Relaxed point defects in Bi2YO4Cl (P4/mmm)

Each is one defect in a periodic cell, named by the atoms that it adds and removes. Nearby atoms may have rearranged, and its site needn't be the most stable one. Unless it was free, the lattice is the bulk crystal's, which may come from another functional.

Cl in place of one Bi atom (Bi15Cl9O32Y8, charge -1, atomic moments summing to 0.9 μB), loosely relaxed in r2SCAN:
64
Lattice="-7.7205 -7.7205 0 7.7205 -7.7205 0 0 -7.7205 8.9808" pbc="T T T"
Y -0.043 -7.705 0.001
Y -0.043 -3.875 0.001
O 1.947 -11.141 1.024
O -5.774 -8.159 1.024
O -3.886 -5.79 1.297
O -1.81 -11.749 1.376
O -3.741 -9.779 1.393
O -0.108 -9.594 1.384
O 3.98 -9.522 1.394
O -1.998 -7.702 1.41
O 1.9 -7.71 1.355
O 5.911 -7.552 1.377
O -0.062 -5.79 1.386
O -1.997 -3.878 1.41
O 1.9 -3.871 1.355
O -0.107 -1.986 1.383
O 3.813 -5.791 1.458
O 0.435 -13.511 1.58
Bi -5.781 -9.667 2.432
Bi 1.94 -9.633 2.432
Bi -1.92 -9.654 2.529
Bi 5.802 -9.647 2.53
Bi -2.053 -5.79 2.525
Bi 1.841 -5.79 2.5
Bi -2.043 -13.51 2.588
Cl 1.716 -13.51 2.569
Cl -3.87 -15.394 4.473
Cl -3.87 -11.627 4.473
Cl 3.895 -11.553 4.548
Cl 7.69 -11.583 4.499
Cl -3.825 -7.746 4.548
Cl -0.031 -7.718 4.499
Cl -0.071 -15.489 4.618
Cl -0.072 -11.53 4.618
Bi -5.807 -13.51 6.423
Bi -1.941 -17.363 6.464
Bi 1.926 -17.329 6.451
Bi -1.943 -13.51 6.473
Bi 1.92 -13.511 6.471
Bi 5.819 -13.511 6.52
Bi -1.941 -9.657 6.465
Bi 1.927 -9.691 6.453
O 1.916 -19.307 7.45
O -5.804 -15.434 7.451
O -1.921 -19.267 7.599
O -3.884 -17.391 7.586
O 0.012 -17.345 7.588
O 3.836 -17.35 7.586
O 5.799 -15.474 7.6
O -1.945 -15.443 7.597
O 1.934 -15.407 7.612
O -3.893 -13.509 7.558
O -0.018 -13.511 7.589
O 3.891 -13.51 7.611
O -1.945 -11.577 7.598
O 1.934 -11.614 7.612
O 0.012 -9.675 7.589
O -0.007 -21.23 7.713
Y 0.059 -19.225 8.942
Y 0.059 -7.795 8.941
Y 3.819 -19.278 8.953
Y -3.901 -15.463 8.953
Y 3.88 -15.425 8.971
Y 3.88 -11.596 8.971

Cl in place of one Bi atom (Bi15Cl9O32Y8, charge -3, atomic moments summing to 0.8 μB), relaxed in r2SCAN:
64
Lattice="-7.7205 -7.7205 0 7.7205 -7.7205 0 0 -7.7205 8.9808" pbc="T T T"
Y 0.037 -15.398 0
Y -3.839 -11.552 0.001
Y 0.037 -11.623 0.001
Y 3.809 -11.625 0
Y -3.911 -7.676 0
Y -0.035 -7.747 0.006
Y 3.881 -7.75 0.002
Y -0.034 -3.834 0.004
O -0.217 -13.511 1.134
O 1.924 -11.364 1.131
O -5.796 -7.934 1.132
O -3.653 -5.79 1.133
O 1.923 -7.736 1.337
O -0.021 -5.791 1.34
O 3.87 -5.791 1.334
O 1.923 -3.846 1.335
O -1.955 -11.541 1.386
O -3.824 -9.67 1.387
O -0.047 -9.634 1.391
O 3.897 -9.632 1.39
O -1.921 -7.761 1.391
O 5.766 -7.76 1.385
O -1.92 -3.819 1.391
O -0.046 -1.947 1.387
Bi -1.84 -13.511 2.427
Bi 1.925 -9.745 2.429
Bi -5.796 -9.556 2.426
Bi -2.033 -5.79 2.432
Bi 1.927 -5.79 2.427
Bi -1.937 -9.653 2.519
Bi 5.785 -9.649 2.518
Cl 1.956 -13.5 3.644
Cl -3.88 -11.593 4.488
Cl 0.006 -7.711 4.49
Cl 3.844 -7.708 4.488
Cl 0.009 -3.87 4.49
Cl -0.204 -15.638 4.659
Cl -0.212 -11.38 4.657
Cl 4.076 -11.358 4.66
Cl -3.655 -7.939 4.66
Bi -5.8 -13.51 6.336
Bi 1.92 -17.396 6.448
Bi -1.964 -13.511 6.446
Bi 5.807 -13.51 6.446
Bi 1.921 -9.625 6.447
Bi -1.938 -17.368 6.492
Bi 1.92 -13.511 6.464
Bi -1.939 -9.654 6.492
O 0.025 -21.231 7.467
O 1.921 -19.336 7.465
O -5.799 -15.406 7.465
O -3.904 -13.51 7.463
O -1.937 -19.328 7.602
O -3.896 -17.37 7.602
O 0.021 -17.367 7.606
O 3.823 -17.372 7.604
O -1.936 -15.41 7.607
O 1.923 -15.424 7.558
O 5.782 -15.413 7.601
O 0.007 -13.51 7.558
O 3.836 -13.51 7.554
O -1.936 -11.61 7.607
O 1.923 -11.596 7.555
O 0.02 -9.654 7.602

Y in place of one O atom (Bi16Cl8O31Y9, charge +3), loosely relaxed in r2SCAN:
64
Lattice="-7.7205 -7.7205 0 7.7205 -7.7205 0 0 -7.7205 8.9808" pbc="T T T"
Y 3.779 -11.602 0.069
Y -3.942 -7.697 0.069
O 0.111 -5.789 1.101
O -0.044 -9.624 1.244
O -0.043 -1.955 1.243
O -3.779 -9.742 1.335
O 3.941 -9.557 1.334
O 1.899 -7.749 1.302
O 3.784 -5.789 1.287
O 1.899 -3.83 1.302
O 1.758 -11.727 1.355
O -1.91 -7.755 1.421
O -5.964 -7.571 1.355
O -1.91 -3.823 1.419
O -3.681 -5.789 1.52
O -1.296 -14.938 1.594
O -1.289 -12.089 1.595
Y 0.683 -13.51 2.2
Bi 1.89 -9.665 2.385
Bi -5.831 -9.635 2.385
Bi 1.855 -5.79 2.392
Bi 5.864 -9.656 2.463
Bi -1.856 -9.64 2.466
Bi -1.633 -5.788 2.464
Bi -2.403 -13.51 2.729
Bi 3.357 -13.509 3.61
Cl 0.098 -15.257 4.418
Cl 0.1 -11.761 4.419
Cl 7.627 -11.449 4.417
Cl 3.838 -10.966 4.415
Cl -3.885 -8.333 4.414
Cl -0.094 -7.849 4.416
Cl -4.084 -11.65 4.522
Cl 3.636 -7.65 4.522
Bi 1.886 -17.392 6.363
Bi 1.792 -13.509 6.439
Bi -2.055 -9.747 6.448
Bi 1.886 -9.627 6.365
Bi -2.056 -17.272 6.45
Bi -5.87 -13.51 6.545
Bi -2.102 -13.51 6.476
Bi 5.791 -13.509 6.592
O -0.098 -13.51 7.433
O -0.073 -9.748 7.45
O 1.862 -19.24 7.546
O -0.072 -17.272 7.45
O -5.859 -15.5 7.546
O 1.887 -15.42 7.515
O 3.849 -13.509 7.54
O 1.887 -11.599 7.516
O -2.001 -19.214 7.596
O 3.761 -17.4 7.567
O -3.96 -17.339 7.567
O 5.719 -15.526 7.595
O -2.052 -15.382 7.636
O -2.052 -11.637 7.635
O -4.018 -13.509 7.692
O -0.013 -21.23 7.89
Y -0.036 -19.089 8.761
Y 3.719 -15.458 8.815
Y 3.72 -11.56 8.815
Y -0.037 -7.931 8.761
Y -0.047 -15.439 8.87
Y -0.048 -11.58 8.869

Y in place of one O atom (Bi16Cl8O31Y9, charge +5), loosely relaxed in r2SCAN:
64
Lattice="-7.7205 -7.7205 0 7.7205 -7.7205 0 0 -7.7205 8.9808" pbc="T T T"
O -2.005 -11.574 1.349
O 0.001 -5.868 1.271
O -3.587 -5.767 1.286
O 3.589 -5.762 1.282
O -1.573 -14.676 1.377
O 1.587 -14.707 1.398
O 2 -11.584 1.353
O 0.002 -9.715 1.412
O -3.987 -9.582 1.389
O 3.988 -9.585 1.386
O -1.912 -7.8 1.365
O 1.913 -7.799 1.368
O -1.795 -3.866 1.421
O 1.791 -3.861 1.42
O -0.01 -1.519 1.636
Bi -1.916 -9.614 2.502
Bi 1.919 -9.618 2.501
Bi -1.761 -5.907 2.503
Bi 1.765 -5.904 2.504
Bi -2.552 -13.186 2.628
Bi 2.555 -13.194 2.634
Bi -5.7 -9.917 2.628
Bi 5.701 -9.925 2.63
Y -0.005 -15.032 2.735
Cl 0.003 -12.284 3.971
Cl 0 -7.828 4.422
Cl -0.002 -3.83 4.432
Cl -4.065 -11.476 4.492
Cl 4.063 -11.476 4.497
Cl -3.841 -7.731 4.457
Cl 3.844 -7.719 4.458
Cl 0.009 -15.603 5.192
Bi -1.958 -9.679 6.432
Bi 1.954 -9.675 6.432
Bi -1.958 -17.389 6.495
Bi 1.956 -17.395 6.493
Bi -1.963 -13.557 6.48
Bi 1.962 -13.558 6.481
Bi -5.805 -13.494 6.493
Bi 5.801 -13.493 6.495
O 0.002 -13.535 7.548
O -1.939 -19.294 7.605
O 1.936 -19.298 7.607
O -3.894 -17.369 7.582
O -0.001 -17.406 7.614
O 3.891 -17.375 7.582
O -5.785 -15.493 7.561
O 5.78 -15.496 7.559
O -1.975 -15.445 7.623
O 1.976 -15.449 7.624
O -3.906 -13.51 7.575
O 3.901 -13.51 7.578
O -1.93 -11.612 7.564
O 1.928 -11.608 7.562
O -0.002 -9.72 7.561
O -0.003 -21.217 7.7
Y -0.005 -7.792 8.679
Y 0 -11.666 8.849
Y -0.002 -19.219 8.907
Y 0.002 -15.502 8.915
Y -3.85 -15.426 8.922
Y 3.846 -15.428 8.919
Y -3.816 -11.557 8.873
Y 3.813 -11.554 8.87

Y in place of one O atom (Bi16Cl8O31Y9, charge +4, atomic moments summing to 0.8 μB), loosely relaxed in r2SCAN:
64
Lattice="-7.7205 -7.7205 0 7.7205 -7.7205 0 0 -7.7205 8.9808" pbc="T T T"
O -3.584 -5.79 1.24
O 0.031 -5.789 1.17
O -3.811 -9.702 1.337
O -0.006 -9.669 1.278
O 3.91 -9.597 1.337
O 1.883 -7.75 1.339
O 3.692 -5.789 1.287
O 1.883 -3.828 1.339
O -0.006 -1.91 1.277
O -1.885 -7.764 1.418
O -1.885 -3.813 1.418
O 1.788 -11.88 1.501
O -5.934 -7.42 1.499
O -1.43 -14.956 1.602
O -1.427 -12.067 1.602
Y 0.323 -13.511 2.232
Bi 1.913 -9.662 2.441
Bi -5.808 -9.636 2.442
Bi 1.776 -5.789 2.436
Bi 5.861 -9.67 2.486
Bi -1.86 -9.627 2.485
Bi -1.694 -5.788 2.47
Bi -2.585 -13.509 2.769
Bi 3.061 -13.508 3.077
Cl 0.05 -15.272 4.434
Cl 0.05 -11.748 4.433
Cl 7.663 -11.437 4.389
Cl -0.058 -7.863 4.386
Cl -4.068 -11.568 4.488
Cl 3.938 -11.257 4.506
Cl -3.782 -8.042 4.503
Cl 3.652 -7.731 4.488
Bi 1.912 -17.365 6.378
Bi -2.015 -17.301 6.43
Bi 1.86 -13.509 6.417
Bi -2.015 -9.719 6.429
Bi 1.912 -9.655 6.377
Bi -5.868 -13.51 6.546
Bi -2.012 -13.51 6.463
Bi 5.808 -13.509 6.61
O -3.922 -17.354 7.546
O 3.799 -17.386 7.546
O -0.044 -17.284 7.465
O 1.916 -15.422 7.53
O -0.037 -13.51 7.467
O 1.915 -11.597 7.531
O -0.045 -9.736 7.464
O -1.968 -19.215 7.616
O 1.88 -19.236 7.578
O -5.84 -15.505 7.577
O 5.752 -15.524 7.615
O -2.013 -15.396 7.604
O -3.985 -13.51 7.577
O 3.875 -13.509 7.56
O -2.012 -11.623 7.603
O -0.03 -21.23 7.932
Y -0.024 -19.091 8.78
Y 3.736 -15.464 8.845
Y 3.736 -11.555 8.845
Y -0.025 -7.929 8.779
Y -0.028 -15.444 8.881
Y -0.029 -11.575 8.881
Y 3.83 -19.305 8.954
Y -3.891 -15.435 8.954

Y in place of one Cl atom (Bi16Cl7O32Y9, charge +2), loosely relaxed in r2SCAN:
64
Lattice="-7.7205 -7.7205 0 7.7205 -7.7205 0 0 -7.7205 8.9808" pbc="T T T"
Y -0.057 -11.638 0
Y -0.079 -7.717 0.031
Y -0.056 -3.797 0.001
Y -3.859 -11.63 0.089
Y 3.86 -11.526 0.089
O -0.017 -9.667 1.212
O -1.95 -7.718 1.239
O -0.019 -5.768 1.213
O -0.016 -13.594 1.288
O -1.942 -11.595 1.334
O 3.783 -9.549 1.295
O -5.741 -7.716 1.282
O 1.804 -7.719 1.251
O 3.782 -5.886 1.293
O -1.943 -3.836 1.337
O -0.017 -1.841 1.287
O 1.886 -11.616 1.37
O -3.886 -9.654 1.37
O -3.885 -5.781 1.368
O 1.887 -3.818 1.37
Bi -1.935 -9.718 2.411
Bi 1.911 -9.641 2.411
Bi 1.913 -5.796 2.408
Bi -1.936 -5.718 2.411
Bi -1.836 -13.833 2.541
Bi 1.911 -13.548 2.453
Bi -5.81 -9.605 2.451
Bi 5.878 -9.331 2.537
O -0.48 -15.432 3.842
Cl 3.754 -7.718 4.405
Cl 3.801 -15.437 4.455
Cl 3.798 -11.646 4.47
Cl -3.923 -11.509 4.468
Cl -0.003 -11.482 4.511
Cl 0.001 -7.717 4.538
Cl -0.003 -3.953 4.51
Y -0.09 -15.438 5.905
Bi -2.188 -17.641 6.344
Bi 2.065 -17.613 6.346
Bi 2.063 -13.261 6.346
Bi -2.188 -13.234 6.344
Bi -5.831 -13.523 6.406
Bi 1.89 -9.631 6.406
Bi 5.802 -13.596 6.455
Bi -1.919 -9.561 6.456
O -0.09 -17.299 7.225
O -1.94 -15.438 7.199
O -0.09 -13.578 7.226
O 1.804 -15.438 7.289
O 0.01 -21.261 7.526
O 3.82 -17.372 7.533
O -5.759 -15.437 7.514
O 3.819 -13.504 7.531
O 0.01 -9.615 7.527
O -1.957 -19.398 7.567
O 1.89 -19.315 7.59
O -3.898 -17.42 7.609
O -3.898 -13.456 7.609
O 1.889 -11.56 7.591
O -1.957 -11.479 7.569
O 5.752 -15.438 7.758
Y 3.63 -15.437 8.824
Y -7.601 -15.438 8.871
Y -3.838 -15.439 8.91

Y in place of one Cl atom (Bi16Cl7O32Y9, charge +4), loosely relaxed in r2SCAN:
64
Lattice="-7.7205 -7.7205 0 7.7205 -7.7205 0 0 -7.7205 8.9808" pbc="T T T"
Y 0.001 -11.565 0.006
Y -3.849 -7.717 0.005
O 3.83 -5.784 1.35
O -1.942 -11.541 1.355
O 1.944 -11.537 1.352
O -3.834 -9.651 1.352
O 0 -9.647 1.4
O 3.839 -9.647 1.351
O -1.931 -7.716 1.395
O 1.931 -7.719 1.387
O -3.818 -5.774 1.352
O 0.003 -5.792 1.389
O -1.926 -3.884 1.352
O 1.933 -3.896 1.354
O 0.006 -13.577 1.685
O -5.875 -7.698 1.674
O 5.902 -7.71 1.664
O 0.017 -1.824 1.671
Bi -1.88 -9.591 2.518
Bi 1.884 -9.591 2.516
Bi -1.872 -5.836 2.519
Bi 1.881 -5.843 2.519
Bi -2.172 -13.262 2.578
Bi 2.184 -13.255 2.58
Bi -5.553 -9.892 2.577
Bi 5.562 -9.882 2.573
Y 0.013 -15.42 2.84
Cl 0.003 -19.265 4.494
Cl -3.824 -15.441 4.497
Cl 3.824 -15.436 4.497
Cl -3.861 -11.581 4.494
Cl -0.002 -11.611 4.504
Cl 3.871 -11.568 4.494
Cl -0.002 -7.722 4.466
Bi -1.938 -17.376 6.51
Bi 1.93 -17.379 6.509
Bi -5.791 -13.507 6.478
Bi -1.944 -13.509 6.51
Bi 1.938 -13.503 6.507
Bi 5.786 -13.503 6.477
Bi -1.939 -9.656 6.475
Bi 1.935 -9.652 6.477
O -1.927 -19.297 7.584
O 1.928 -19.299 7.583
O -3.858 -17.366 7.581
O -0.001 -17.375 7.626
O 3.855 -17.37 7.576
O -5.785 -15.443 7.648
O -1.935 -15.439 7.625
O 1.932 -15.44 7.618
O 5.781 -15.44 7.64
O -3.863 -13.511 7.582
O 0.001 -13.507 7.617
O 3.858 -13.508 7.578
O -1.929 -11.585 7.577
O 1.931 -11.58 7.579
O -0.004 -9.658 7.641
O -0.002 -21.225 7.652
Y -0.008 -7.728 8.778
Y -3.857 -11.575 8.903
Y 3.86 -11.578 8.904
Y -0.001 -15.443 8.964
Y 3.841 -15.438 8.969
Y 0.001 -11.601 8.965

Y in place of one Cl atom (Bi16Cl7O32Y9, charge +3, atomic moments summing to 0.7 μB), relaxed in r2SCAN:
64
Lattice="-7.7205 -7.7205 0 7.7205 -7.7205 0 0 -7.7205 8.9808" pbc="T T T"
Y -0.074 -7.718 0.004
Y -3.861 -11.624 0.088
Y 3.857 -11.533 0.086
O -0.025 -9.665 1.211
O -1.946 -7.719 1.236
O 1.817 -7.719 1.233
O -0.027 -5.772 1.21
O -0.061 -13.604 1.301
O 3.856 -9.519 1.325
O -5.743 -7.718 1.266
O 3.853 -5.917 1.324
O -0.063 -1.831 1.3
O -1.938 -11.615 1.404
O 1.898 -11.612 1.365
O -3.869 -9.654 1.37
O -3.868 -5.782 1.369
O -1.939 -3.82 1.405
O 1.897 -3.823 1.364
Bi 1.922 -13.551 2.449
Bi -1.928 -9.674 2.432
Bi -5.799 -9.605 2.448
Bi 1.914 -9.628 2.404
Bi -1.927 -5.766 2.431
Bi 1.915 -5.807 2.401
Bi -1.855 -13.626 2.572
Bi 5.858 -9.541 2.566
O -0.553 -15.427 3.826
Cl 3.797 -15.437 4.441
Cl 3.797 -11.632 4.437
Cl -3.927 -11.523 4.442
Cl -0.04 -11.548 4.43
Cl 3.705 -7.718 4.427
Cl -0.043 -3.885 4.431
Cl -0.016 -7.718 4.521
Y -0.088 -15.436 5.852
Bi 2.068 -17.612 6.346
Bi 2.069 -13.262 6.347
Bi -2.19 -17.628 6.356
Bi -5.822 -13.524 6.398
Bi -2.191 -13.246 6.355
Bi 1.899 -9.631 6.398
Bi 5.805 -13.59 6.48
Bi -1.916 -9.565 6.481
O -0.083 -17.286 7.206
O -1.933 -15.436 7.188
O -0.083 -13.587 7.205
O 1.81 -15.437 7.271
O 0.018 -21.254 7.533
O 3.82 -17.379 7.549
O -5.755 -15.438 7.493
O 3.822 -13.496 7.548
O 0.018 -9.622 7.533
O -1.952 -19.382 7.6
O 1.89 -19.309 7.596
O -3.911 -17.421 7.615
O -3.912 -13.454 7.615
O 1.891 -11.565 7.597
O -1.953 -11.494 7.602
O 5.754 -15.438 7.785
Y 3.617 -15.437 8.794
Y -7.582 -15.438 8.857
Y -3.838 -15.438 8.91
Y -0.041 -19.351 8.976
Y -0.04 -11.526 8.974

Bi in place of one O atom (Bi17Cl8O31Y8, charge +1), relaxed in r2SCAN:
64
Lattice="-7.7205 -7.7205 0 7.7205 -7.7205 0 0 -7.7205 8.9808" pbc="T T T"
Y -3.915 -7.73 0.004
O -5.861 -7.969 1.08
O 5.781 -7.664 1.232
O 1.851 -11.498 1.308
O 1.894 -7.696 1.339
O 3.779 -5.809 1.327
O 1.905 -3.941 1.274
O -0.065 -2.013 1.268
O -1.803 -11.754 1.406
O -3.756 -9.746 1.358
O -0.049 -9.609 1.375
O 3.834 -9.631 1.354
O -1.961 -7.726 1.443
O -3.845 -5.802 1.402
O -0.031 -5.786 1.357
O -1.999 -3.876 1.387
Bi -5.755 -9.802 2.398
Bi 5.79 -9.652 2.411
Bi -2.146 -13.551 2.549
Bi -1.916 -9.664 2.519
Bi 1.886 -9.521 2.458
Bi -1.875 -5.815 2.511
Bi 1.881 -5.788 2.476
Bi 0.674 -14.827 2.786
Bi 2.574 -12.743 2.922
Cl -7.663 -11.478 4.432
Cl 0.006 -7.746 4.414
Cl 0.006 -11.667 4.504
Cl -3.946 -11.575 4.464
Cl -3.736 -7.68 4.502
Cl 3.789 -7.711 4.485
Cl 4.302 -11.35 4.873
Cl -0.3 -15.359 5.261
Bi -2.007 -9.709 6.364
Bi 1.967 -9.708 6.382
Bi -1.979 -17.33 6.539
Bi 1.885 -17.333 6.45
Bi -5.859 -13.504 6.494
Bi -2.026 -13.502 6.518
Bi 1.9 -13.515 6.493
Bi 5.827 -13.495 6.51
O -5.842 -15.501 7.421
O -0.014 -9.763 7.426
O 1.877 -19.247 7.544
O 3.815 -17.364 7.538
O 5.781 -15.527 7.461
O -1.902 -19.271 7.636
O -3.914 -17.366 7.623
O 0.008 -17.326 7.648
O 1.916 -15.394 7.611
O -4.007 -13.504 7.636
O -0.041 -13.471 7.577
O 3.922 -13.524 7.557
O -2.01 -11.559 7.612
O 1.956 -11.611 7.58
O -2.019 -15.357 7.707
O -0.002 -21.256 7.826
Y -0.032 -7.95 8.709
Y 3.815 -19.269 8.911
Y -0.004 -19.187 8.917
Y 3.862 -15.448 8.903
Y -0.044 -11.608 8.911
Y 3.879 -11.613 8.925
Y -0.056 -15.404 8.951

Bi in place of one O atom (Bi17Cl8O31Y8, charge +3), loosely relaxed in r2SCAN:
64
Lattice="-7.7205 -7.7205 0 7.7205 -7.7205 0 0 -7.7205 8.9808" pbc="T T T"
Y 3.803 -11.597 0.048
Y -3.918 -7.704 0.047
O 0.091 -5.79 1.164
O -1.868 -11.733 1.323
O 1.772 -11.694 1.321
O 3.841 -9.656 1.349
O -3.878 -9.645 1.349
O -0.037 -9.644 1.263
O 1.901 -7.733 1.336
O -5.946 -7.61 1.322
O 5.852 -7.564 1.321
O 3.738 -5.789 1.327
O 1.901 -3.843 1.334
O -0.037 -1.933 1.263
O -1.904 -7.731 1.377
O -1.902 -3.849 1.379
O -3.739 -5.788 1.633
Bi 0.952 -13.511 2.277
Bi -5.858 -9.676 2.426
Bi -1.916 -9.684 2.432
Bi 1.861 -9.62 2.424
Bi 5.806 -9.616 2.43
Bi -1.608 -5.792 2.42
Bi 1.885 -5.787 2.46
Bi -2.277 -13.51 2.562
Bi 3.407 -13.51 3.714
Cl -3.957 -11.698 4.417
Cl 7.666 -11.513 4.428
Cl 3.855 -11 4.43
Cl -3.864 -8.289 4.43
Cl -0.049 -7.787 4.424
Cl 3.76 -7.598 4.418
Cl 0.004 -15.382 4.457
Cl 0.006 -11.638 4.457
Bi 1.909 -17.39 6.415
Bi -2.011 -17.261 6.424
Bi -2.014 -9.759 6.424
Bi 1.907 -9.627 6.417
Bi -5.851 -13.51 6.541
Bi -2.038 -13.51 6.482
Bi 1.854 -13.51 6.525
Bi 5.802 -13.51 6.536
O -1.983 -19.212 7.494
O -0.049 -17.297 7.481
O 5.738 -15.528 7.494
O -0.042 -13.509 7.494
O 1.933 -11.581 7.549
O -0.05 -9.724 7.481
O 1.861 -19.266 7.566
O 3.808 -17.423 7.576
O -3.912 -17.316 7.577
O -5.861 -15.472 7.567
O -2.006 -15.385 7.623
O 1.932 -15.438 7.551
O 3.884 -13.51 7.581
O -2.008 -11.635 7.624
O -3.98 -13.51 7.681
O -0.085 -21.23 7.838
Y -0.073 -19.117 8.787
Y -0.075 -7.902 8.785
Y -0.021 -15.455 8.89
Y 3.829 -15.475 8.907
Y -0.021 -11.564 8.891
Y 3.828 -11.545 8.907

Bi in place of one O atom (Bi17Cl8O31Y8, charge +5), loosely relaxed in r2SCAN:
64
Lattice="-7.7205 -7.7205 0 7.7205 -7.7205 0 0 -7.7205 8.9808" pbc="T T T"
O 0.002 -5.79 1.203
O 0.003 -9.682 1.3
O 0.002 -1.895 1.29
O -3.858 -9.65 1.362
O 3.872 -9.642 1.361
O -1.871 -7.755 1.391
O 1.876 -7.755 1.388
O -3.594 -5.79 1.357
O 3.606 -5.789 1.352
O -1.87 -3.826 1.393
O 1.874 -3.825 1.39
O -1.744 -11.944 1.486
O 1.77 -11.929 1.48
O -5.966 -7.358 1.479
O 5.99 -7.343 1.484
Bi 0.004 -13.536 1.875
Bi -5.825 -9.679 2.481
Bi 5.839 -9.688 2.486
Bi -1.885 -9.615 2.486
Bi 1.9 -9.62 2.481
Bi -1.71 -5.792 2.492
Bi 1.72 -5.79 2.488
Bi -2.713 -13.494 2.866
Bi 2.721 -13.493 2.868
Cl -0.003 -19.135 4.366
Cl -0.001 -15.269 4.396
Cl -0.001 -11.743 4.404
Cl 4.072 -11.54 4.449
Cl -0.003 -7.885 4.365
Cl -4.078 -11.56 4.465
Cl -3.655 -7.754 4.45
Cl 3.648 -7.733 4.466
Bi -1.975 -17.292 6.389
Bi 1.974 -17.297 6.387
Bi -1.98 -9.73 6.384
Bi 1.979 -9.725 6.383
Bi -1.939 -13.51 6.457
Bi 1.932 -13.509 6.451
Bi -5.847 -13.51 6.641
Bi 5.846 -13.51 6.64
O 0 -17.222 7.421
O -0.001 -9.804 7.408
O 0 -13.51 7.477
O -1.901 -19.189 7.576
O 1.903 -19.188 7.576
O -3.859 -17.371 7.557
O 3.858 -17.37 7.556
O -5.814 -15.555 7.573
O 5.816 -15.554 7.572
O -1.987 -15.396 7.59
O 1.987 -15.396 7.585
O -3.969 -13.509 7.619
O 3.964 -13.509 7.609
O -1.989 -11.623 7.59
O 1.988 -11.622 7.585
O 0.002 -21.234 8.227
Y -0.001 -18.991 8.737
Y -0.001 -8.038 8.719
Y -3.836 -15.464 8.939
Y 3.832 -15.462 8.931
Y 0.002 -15.427 8.89
Y -3.838 -11.554 8.94
Y 0.002 -11.595 8.888
Y 3.834 -11.556 8.933

Bi in place of one O atom (Bi17Cl8O31Y8, charge +2, atomic moments summing to 0.8 μB), loosely relaxed in r2SCAN:
64
Lattice="-7.7205 -7.7205 0 7.7205 -7.7205 0 0 -7.7205 8.9808" pbc="T T T"
Y -3.915 -7.73 0.006
O -5.88 -7.913 1.135
O 5.841 -7.556 1.243
O -0.075 -1.994 1.235
O 1.864 -11.511 1.341
O -0.051 -5.791 1.346
O 1.886 -3.93 1.294
O -1.817 -11.756 1.409
O -3.796 -9.743 1.366
O -0.043 -9.62 1.387
O 3.861 -9.607 1.355
O -1.968 -7.739 1.433
O 1.89 -7.701 1.353
O -3.845 -5.806 1.395
O 3.723 -5.796 1.354
O -1.992 -3.876 1.394
Bi -5.761 -9.823 2.392
Bi 5.798 -9.656 2.413
Bi -1.916 -9.657 2.514
Bi 1.893 -9.523 2.472
Bi -1.89 -5.822 2.509
Bi 1.813 -5.802 2.499
Bi -2.275 -13.506 2.568
Bi 0.574 -14.791 2.73
Bi 2.57 -12.788 2.932
Cl -3.942 -11.613 4.405
Cl -7.67 -11.487 4.432
Cl -0.013 -7.76 4.414
Cl 3.85 -15.39 4.456
Cl 0.014 -11.665 4.473
Cl 3.818 -7.682 4.458
Cl 4.303 -11.305 4.832
Cl -0.139 -15.392 5.276
Bi -2.009 -9.723 6.364
Bi 1.979 -9.719 6.382
Bi -1.961 -17.331 6.534
Bi 1.909 -17.344 6.47
Bi -5.848 -13.507 6.51
Bi -2.005 -13.516 6.513
Bi 1.922 -13.512 6.506
Bi 5.832 -13.487 6.52
O -5.832 -15.515 7.443
O -0.023 -9.776 7.394
O 5.775 -15.535 7.454
O -1.892 -19.262 7.635
O 1.889 -19.266 7.57
O -3.894 -17.365 7.617
O 3.833 -17.377 7.559
O 1.945 -15.399 7.623
O -3.979 -13.514 7.623
O -0.024 -13.481 7.578
O 3.936 -13.513 7.583
O -2.005 -11.582 7.597
O 1.961 -11.596 7.592
O 0.027 -17.333 7.653
O -2.001 -15.368 7.696
O -0.004 -21.258 7.831
Y -0.03 -7.966 8.667
Y 0.005 -19.182 8.924
Y 3.871 -15.447 8.907
Y -3.893 -11.561 8.922
Y -0.051 -11.614 8.903
Y 3.875 -11.597 8.916
Y -0.044 -15.414 8.956

Bi in place of one O atom (Bi17Cl8O31Y8, charge +4, atomic moments summing to 0.9 μB), loosely relaxed in r2SCAN:
64
Lattice="-7.7205 -7.7205 0 7.7205 -7.7205 0 0 -7.7205 8.9808" pbc="T T T"
Y 3.812 -11.597 0.024
Y -3.909 -7.702 0.024
O 0.062 -5.789 1.209
O -0.023 -9.658 1.267
O 3.69 -5.789 1.324
O -0.022 -1.92 1.266
O -1.848 -11.766 1.353
O 1.753 -11.781 1.364
O 3.838 -9.672 1.359
O -3.883 -9.627 1.359
O -1.894 -7.726 1.395
O 1.894 -7.739 1.363
O -5.969 -7.517 1.363
O 5.873 -7.532 1.353
O -1.894 -3.853 1.395
O 1.894 -3.84 1.363
O -3.709 -5.79 1.537
Bi 0.702 -13.509 2.167
Bi -5.856 -9.69 2.448
Bi -1.908 -9.675 2.444
Bi 1.865 -9.609 2.446
Bi 5.813 -9.622 2.441
Bi -1.631 -5.789 2.458
Bi 1.847 -5.789 2.489
Bi -2.397 -13.509 2.613
Bi 3.221 -13.511 3.492
Cl 0.06 -15.329 4.436
Cl -3.975 -11.654 4.416
Cl 0.061 -11.69 4.436
Cl 7.696 -11.494 4.396
Cl -0.024 -7.805 4.396
Cl 3.747 -7.648 4.416
Cl 3.946 -11.178 4.453
Cl -3.775 -8.119 4.453
Bi 1.929 -17.371 6.413
Bi -2.006 -17.252 6.415
Bi -2.007 -9.768 6.413
Bi 1.928 -9.647 6.413
Bi -2.014 -13.509 6.484
Bi 1.883 -13.509 6.536
Bi 5.809 -13.51 6.55
Bi -5.855 -13.509 6.551
O -1.971 -19.199 7.496
O -0.039 -17.267 7.46
O 5.749 -15.541 7.496
O -0.024 -13.509 7.508
O -0.041 -9.751 7.46
O 1.86 -19.249 7.575
O 3.825 -17.42 7.574
O -3.896 -17.319 7.573
O -5.861 -15.49 7.575
O -2.002 -15.38 7.629
O 1.95 -15.435 7.57
O 3.913 -13.509 7.601
O -2.002 -11.639 7.629
O 1.95 -11.583 7.57
O -3.979 -13.509 7.655
O -0.082 -21.23 7.874
Y -0.083 -19.081 8.752
Y -0.084 -7.937 8.752
Y 3.832 -15.48 8.916
Y -0.011 -15.446 8.9
Y -0.011 -11.573 8.9
Y 3.832 -11.539 8.915
